Relaxed structures from a DFT study of an interstitial N2 molecule in amorphous Ga-Zn oxide (Ga:Zn = 1:5)

They can include metastable forms and reference structures, such as a clean host or a free molecule. Learned potentials proposed many of the starting structures, and made any amorphous part.

A periodic cell (Ga12N2O78Zn60), relaxed in r2SCAN:
152
Lattice="12.3414 0 0 0 12.3414 0 0 0 12.3414" pbc="T T T"
Ga 0.225 11.685 0.249
Zn 3.121 10.231 0.284
Zn 6.3 2.635 0.367
Zn 2.832 2.797 0.52
O 0.881 3.818 0.468
Zn 6.359 10.942 0.565
O 4.805 3.782 0.735
O 4.468 11.562 0.686
Zn 11.885 8.301 0.766
O 8.075 2.206 0.867
Ga 1.517 5.485 0.965
Zn 8.627 8.215 0.962
O 9.583 12.028 1.078
Zn 9.195 3.804 1.296
O 6.83 9.107 1.285
O 0.018 0.726 1.421
O 0.14 6.602 1.376
O 2.811 8.714 1.44
O 0.012 10.184 1.383
Ga 6.192 7.365 1.515
O 7.81 6.521 1.641
O 10.218 8.639 1.909
Ga 8.302 0.723 1.974
Zn 0.253 2.744 2.016
Zn 10.436 10.579 2.064
Zn 4.483 5.002 2.205
O 6.951 11.867 2.166
O 2.388 2.368 2.28
O 10.931 3.742 2.401
O 2.564 5.321 2.474
Zn 1.485 9.787 2.584
Zn 11.493 5.595 2.693
Zn 4.328 11.767 2.666
Zn 1.589 0.698 2.808
O 4.976 6.926 2.803
Zn 11.059 0.614 3.058
Zn 6.97 10.11 3.14
O 8.203 3.932 3.163
Zn 3.825 8.501 3.18
O 2.371 11.43 3.245
Zn 8.2 5.872 3.394
O 4.997 10.053 3.467
O 4.678 1.028 3.628
O 9.15 1.228 3.562
Ga 9.992 8.193 3.741
O 0.156 1.613 3.807
Zn 3.686 2.644 3.754
Zn 9.77 3.08 3.921
O 4.955 4.157 3.864
O 10.069 6.329 3.874
O 10.447 11.313 3.875
O 8.3 8.868 3.969
O 2.183 8.971 4.231
Ga 2.187 5.248 4.303
Zn 6.728 3.615 4.375
O 0.412 5.84 4.402
Zn 5.152 6.094 4.696
O 11.41 8.703 4.747
Zn 6.011 0.6 4.836
Zn 0.747 7.774 4.853
O 2.304 3.529 5.035
O 7.02 5.836 4.96
O 7.032 11.289 5.072
Zn 8.908 12.188 5.076
Zn 0.397 2.81 5.216
Zn 2.344 10.888 5.171
O 3.356 6.282 5.261
Zn 5.109 10.294 5.412
Zn 11.294 10.52 5.426
O 10.825 3.364 5.493
Zn 10.998 5.401 5.491
O 6.442 2.274 5.72
Zn 8.038 9.627 5.709
O 5.191 8.505 6.089
O 0.66 11.06 6.269
O 3.855 11.515 6.266
Zn 3.375 7.922 6.379
O 9.624 10.599 6.506
Ga 7.666 6.43 6.563
O 9.328 5.706 6.741
O 1.457 7.966 6.688
O 8.72 0.963 6.763
Zn 10.274 2.161 6.956
O 0.879 2.261 7.019
Zn 2.697 3.209 6.953
O 7.961 8.212 7.056
Zn 0.55 0.35 7.326
Ga 7.184 1.875 7.343
O 11.98 5.352 7.311
Zn 0.616 9.509 7.525
Zn 1.312 6.299 7.588
O 6.274 5.979 7.739
Zn 9.613 8.957 7.777
N 7.005 10.97 7.831
Zn 4.2 0.227 7.859
Zn 5.797 8.021 7.895
O 11.078 0.64 8.024
N 6.013 10.516 7.96
O 2.521 4.841 8.097
Zn 0.096 3.574 8.193
Ga 10.309 5.235 8.169
Zn 9.432 11.901 8.18
O 3.498 2.05 8.267
Zn 4.299 5.604 8.319
O 3.861 7.484 8.339
O 5.989 0.961 8.428
O 11.396 8.66 8.389
O 10.46 3.44 8.493
O 7.764 3.116 8.572
Zn 6.853 4.666 9.095
O 1.515 9.861 9.178
O 1.187 0.445 9.26
O 9.318 10.2 9.312
Zn 2.6 8.3 9.531
O 1.159 6.86 9.58
Zn 2.057 2.152 9.664
Zn 4.884 2.449 9.65
Zn 9.236 2.478 9.711
O 10.414 6.224 9.714
O 6.299 8.559 9.691
O 4.953 4.434 9.792
Ga 11.803 7.49 9.768
O 3.95 11.655 9.775
O 8.794 0.569 9.939
Zn 11.694 0.903 9.867
O 0.733 3.607 10.02
Ga 2.112 11.355 9.974
Zn 6.911 0.346 10.136
Zn 1.908 5.127 10.122
Zn 5.049 10.008 10.293
Zn 10.962 10.033 10.277
Zn 7.924 9.499 10.376
O 7.579 5.425 10.68
Zn 6.64 7.104 10.865
O 6.687 10.916 11.017
O 10.7 2.1 11.054
O 3.572 9.036 11.078
O 11.412 11.679 11.142
O 5.84 1.576 11.182
O 3.189 2.063 11.195
Ga 9.224 6.051 11.183
O 11.561 8.503 11.253
O 8.57 7.835 11.416
Zn 4.211 0.45 11.548
Zn 11.671 3.693 11.566
Zn 4.667 4.998 11.59
Zn 9.728 0.441 11.676
O 1.877 11.491 11.817
O 2.705 5.784 11.852
O 10.084 4.816 12.207
O 5.319 6.787 12.288
Zn 3.479 7.562 12.335

A periodic cell (Ga12N2O78Zn60), relaxed in HSE06:
152
Lattice="12.3414 0 0 0 12.3414 0 0 0 12.3414" pbc="T T T"
Zn 3.483 7.564 0
Ga 0.224 11.672 0.247
Zn 3.123 10.227 0.269
Zn 6.291 2.626 0.37
Zn 2.833 2.812 0.514
O 0.882 3.825 0.464
Zn 6.348 10.935 0.573
O 4.802 3.788 0.729
O 4.462 11.558 0.69
Zn 11.875 8.296 0.758
O 8.066 2.214 0.884
Ga 1.514 5.486 0.965
Zn 8.616 8.204 0.977
O 9.601 12.044 1.089
Zn 9.197 3.809 1.293
O 6.822 9.1 1.29
O 0.024 0.715 1.41
O 0.144 6.601 1.376
O 2.814 8.722 1.439
O 0.015 10.178 1.38
Ga 6.188 7.364 1.52
O 7.797 6.52 1.654
O 10.215 8.639 1.905
Ga 8.31 0.727 1.975
Zn 0.254 2.74 2.003
Zn 10.443 10.575 2.065
Zn 4.473 4.999 2.206
O 6.971 11.866 2.156
O 2.395 2.356 2.27
O 10.933 3.747 2.389
O 2.553 5.309 2.475
Zn 1.493 9.791 2.585
Zn 11.499 5.598 2.702
Zn 4.317 11.764 2.674
Zn 1.577 0.699 2.798
O 4.965 6.926 2.794
Zn 11.055 0.615 3.042
Zn 6.967 10.118 3.143
O 8.208 3.935 3.179
Zn 3.824 8.512 3.178
O 2.36 11.436 3.249
Zn 8.207 5.868 3.403
O 4.997 10.057 3.473
O 4.682 1.024 3.628
O 9.152 1.226 3.563
Zn 3.688 2.639 3.745
Ga 10 8.194 3.735
O 0.146 1.623 3.79
Zn 9.781 3.077 3.91
O 4.957 4.156 3.857
O 10.073 6.336 3.876
O 10.459 11.317 3.868
O 8.313 8.875 3.956
O 2.183 8.974 4.234
Ga 2.187 5.24 4.304
Zn 6.728 3.629 4.389
O 0.418 5.837 4.406
Zn 5.148 6.091 4.679
O 11.413 8.703 4.739
Zn 6.013 0.61 4.837
Zn 0.751 7.776 4.859
O 2.304 3.524 5.031
O 7.016 5.842 4.965
O 7.035 11.291 5.071
Zn 8.907 12.186 5.08
Zn 0.398 2.8 5.212
Zn 2.336 10.897 5.174
O 3.354 6.272 5.258
Zn 5.107 10.293 5.417
Zn 11.294 10.519 5.415
O 10.827 3.364 5.491
Zn 10.993 5.395 5.497
O 6.453 2.275 5.725
Zn 8.045 9.617 5.696
O 5.188 8.513 6.103
O 0.653 11.062 6.275
O 3.855 11.518 6.264
Zn 3.38 7.902 6.384
O 9.622 10.603 6.496
Ga 7.668 6.429 6.564
O 9.317 5.689 6.747
O 1.459 7.959 6.691
O 8.719 0.971 6.766
Zn 10.266 2.173 6.961
O 0.871 2.264 7.019
Zn 2.686 3.206 6.955
O 7.98 8.204 7.042
Zn 0.539 0.353 7.336
Ga 7.184 1.877 7.348
O 11.971 5.358 7.319
Zn 0.629 9.505 7.526
Zn 1.308 6.296 7.595
O 6.278 5.975 7.734
Zn 9.616 8.976 7.774
N 7.029 10.987 7.829
Zn 4.201 0.232 7.859
Zn 5.789 8.003 7.9
O 11.073 0.648 8.03
N 6.045 10.536 7.958
O 2.518 4.836 8.096
Zn 0.09 3.58 8.193
Ga 10.304 5.235 8.169
Zn 9.433 11.91 8.179
O 3.497 2.048 8.266
Zn 4.298 5.594 8.323
O 3.855 7.468 8.345
O 5.992 0.961 8.427
O 11.399 8.675 8.4
O 10.456 3.446 8.499
O 7.76 3.114 8.574
Zn 6.852 4.667 9.096
O 1.529 9.862 9.173
O 1.186 0.438 9.263
O 9.318 10.205 9.313
Zn 2.595 8.295 9.532
O 1.148 6.856 9.583
Zn 2.059 2.142 9.666
Zn 4.873 2.447 9.66
Zn 9.236 2.473 9.713
O 10.404 6.235 9.702
O 6.305 8.565 9.684
O 4.955 4.433 9.797
Ga 11.798 7.489 9.762
O 3.946 11.648 9.777
Zn 11.692 0.892 9.87
O 8.79 0.572 9.952
O 0.737 3.602 10.016
Ga 2.113 11.352 9.972
Zn 6.908 0.349 10.142
Zn 1.897 5.128 10.123
Zn 5.052 10.002 10.297
Zn 10.971 10.027 10.265
Zn 7.923 9.506 10.377
O 7.583 5.442 10.665
Zn 6.65 7.12 10.874
O 6.683 10.914 11.025
O 10.706 2.098 11.055
O 3.575 9.026 11.076
O 11.414 11.669 11.144
O 5.835 1.572 11.188
O 3.188 2.053 11.197
Ga 9.224 6.058 11.173
O 11.56 8.495 11.247
O 8.575 7.836 11.427
Zn 4.21 0.44 11.544
Zn 11.669 3.695 11.56
Zn 4.67 5.008 11.592
Zn 9.743 0.444 11.68
O 1.868 11.476 11.809
O 2.701 5.789 11.857
O 10.077 4.821 12.191
O 5.324 6.793 12.289
